Relaxed structures from a DFT study of C on N's site next to C on N's site in Si3N4 (P63/m); on the N site with 3 Si at 1.73 Å

They can include metastable forms, forms that only their symmetry keeps from distorting, and reference structures, such as a clean host or a free molecule. Many lattices were held, and may come from another functional. Learned potentials proposed many of the starting structures, and made any amorphous part.

A supercell with the defect (2 C, 94 N and 72 Si atoms), relaxed in r2SCAN:
168
Lattice="0 -13.173 0 11.4082 -6.5865 0 -3.8027 6.5865 11.6245" pbc="T T T"
C 3.802 -2.196 0.125
N 8.676 -15.384 0.746
Si 5.455 -14.652 0.653
Si 10.039 -14.324 0.74
N 5.237 -12.929 0.72
N 8.971 -11.212 0.732
N 1.379 -11.14 0.746
Si -0.221 -10.49 0.739
Si 7.394 -10.493 0.729
N -0.001 -8.782 0.736
N 7.605 -8.782 0.733
N 4.817 -8.749 0.732
Si 1.588 -8.119 0.74
Si 9.192 -8.109 0.729
Si 6.228 -7.744 0.729
N 1.351 -6.408 0.746
N 9.026 -6.384 0.732
N 5.197 -4.659 0.72
Si 3.596 -3.986 0.653
N 0.971 -2.171 0.721
Si 2.356 -1.122 0.654
N 6.223 -15.14 2.142
N 2.394 -13.386 2.142
N 2.79 -4.407 2.142
N 10.391 -17.587 2.194
Si 7.817 -15.853 2.171
N 9.995 -13.379 2.194
Si 5.191 -12.004 2.176
Si 9.812 -11.656 2.186
Si 2.214 -11.648 2.172
N 3.805 -10.973 2.183
N 6.589 -10.982 2.187
Si 4.012 -9.256 2.186
N 2.428 -8.553 2.194
N 10.018 -8.562 2.187
N 6.208 -6.802 2.187
Si 1.375 -5.431 2.172
Si 8.99 -5.433 2.186
Si 6.021 -5.08 2.176
N -0.005 -4.391 2.183
N 7.607 -4.395 2.183
Si 0.194 -2.675 2.177
N 3.802 -2.196 3.518
N 8.613 -15.343 3.631
Si 5.396 -14.685 3.597
Si 10.022 -14.331 3.646
N 5.214 -12.963 3.624
N 1.375 -11.214 3.631
N 8.98 -11.211 3.642
Si -0.207 -10.502 3.645
Si 7.399 -10.497 3.64
N 4.814 -8.758 3.642
N 7.605 -8.782 3.645
Si 1.591 -8.101 3.646
Si 9.193 -8.103 3.64
Si 6.223 -7.746 3.64
N 1.418 -6.375 3.631
N 9.021 -6.377 3.642
N 5.179 -4.622 3.624
Si 3.597 -3.919 3.597
N 1.012 -2.174 3.624
Si 2.413 -1.156 3.597
N -0.001 -8.782 3.66
Si 5.185 -12.016 5.081
Si 2.212 -11.662 5.081
N 3.801 -10.979 5.086
N 6.588 -10.998 5.089
Si 4.004 -9.261 5.094
N 2.414 -8.56 5.106
N -1.4 -6.802 5.106
N 6.196 -6.793 5.089
Si 1.387 -5.426 5.081
Si 8.99 -5.424 5.094
Si -1.587 -5.074 5.093
Si 6.014 -5.069 5.082
N 0.002 -4.391 5.086
N 2.788 -4.4 5.06
N 7.604 -4.389 5.086
Si 0.208 -2.674 5.082
Si 7.807 -2.671 5.081
N -1.376 -1.969 5.089
N 6.218 -1.972 5.06
N 2.401 -0.215 5.061
N -1.015 2.188 5.106
N 8.612 -15.343 6.539
N 5.213 -12.968 6.531
N 1.376 -11.215 6.539
N 8.983 -11.213 6.544
Si 7.399 -10.502 6.542
N 4.81 -8.759 6.545
N 7.605 -8.782 6.544
Si 9.197 -8.1 6.542
Si 6.218 -7.744 6.541
N 1.419 -6.374 6.539
N 9.022 -6.373 6.545
N 5.176 -4.618 6.532
Si 3.595 -3.91 6.518
N 1.017 -2.173 6.532
N 3.802 -2.196 6.493
Si 5.39 -1.518 6.518
Si 2.422 -1.16 6.519
Si -0.205 -10.506 6.569
N 0 -8.782 6.648
Si 1.594 -8.097 6.569
Si -1.391 -7.744 6.569
Si 5.187 -12.022 7.988
N 3.804 -10.983 7.989
N 6.588 -11.005 7.989
Si 4.014 -9.268 8.003
N 2.419 -8.555 8.026
N -1.407 -6.8 8.026
N 6.189 -6.79 7.989
Si 1.39 -5.416 7.989
Si -1.587 -5.062 8.002
Si 6.008 -5.068 7.988
N 0.003 -4.386 7.989
N 2.787 -4.393 7.974
N 7.599 -4.389 7.989
Si 0.211 -2.669 7.988
Si 7.798 -2.673 7.989
N -1.37 -1.965 7.989
N 6.213 -1.976 7.973
N 2.408 -0.217 7.974
Si -2.429 1.158 8.003
Si 2.219 1.504 7.988
N -1.013 2.182 8.026
Si 7.385 -10.489 9.441
N 4.873 -8.799 9.428
N 7.605 -8.782 9.449
Si 6.236 -7.737 9.441
N 1.437 -6.342 9.444
N -2.423 -4.553 9.428
N 5.168 -4.624 9.441
Si 3.591 -3.907 9.434
N 1.016 -2.163 9.441
N 3.802 -2.196 9.423
Si -2.215 -1.532 9.441
Si 5.389 -1.523 9.434
Si 2.426 -1.157 9.434
N -2.452 0.179 9.428
N 5.222 0.201 9.441
N 1.394 1.926 9.445
N -2.832 4.416 9.445
Si 1.652 -8.065 9.515
Si -1.447 -7.709 9.515
Si -0.206 2.601 9.515
C -0.001 -8.782 10.045
Si 5.201 -12.03 10.899
N 3.827 -10.983 10.898
N 6.598 -11.005 10.902
Si 4.092 -9.274 10.899
N 2.603 -8.454 10.897
N 6.183 -6.799 10.902
N -1.586 -6.691 10.897
Si 1.38 -5.394 10.895
Si 5.994 -5.076 10.899
Si -1.621 -4.991 10.899
N -0.008 -4.366 10.898
N 2.783 -4.381 10.894
N 7.588 -4.409 10.898
Si 0.211 -2.653 10.899
Si 7.784 -2.693 10.895
N -1.375 -1.956 10.902
N 6.204 -1.986 10.894
N 2.42 -0.22 10.894
Si -2.473 1.092 10.899
Si 2.243 1.501 10.895
N -1.018 1.972 10.896
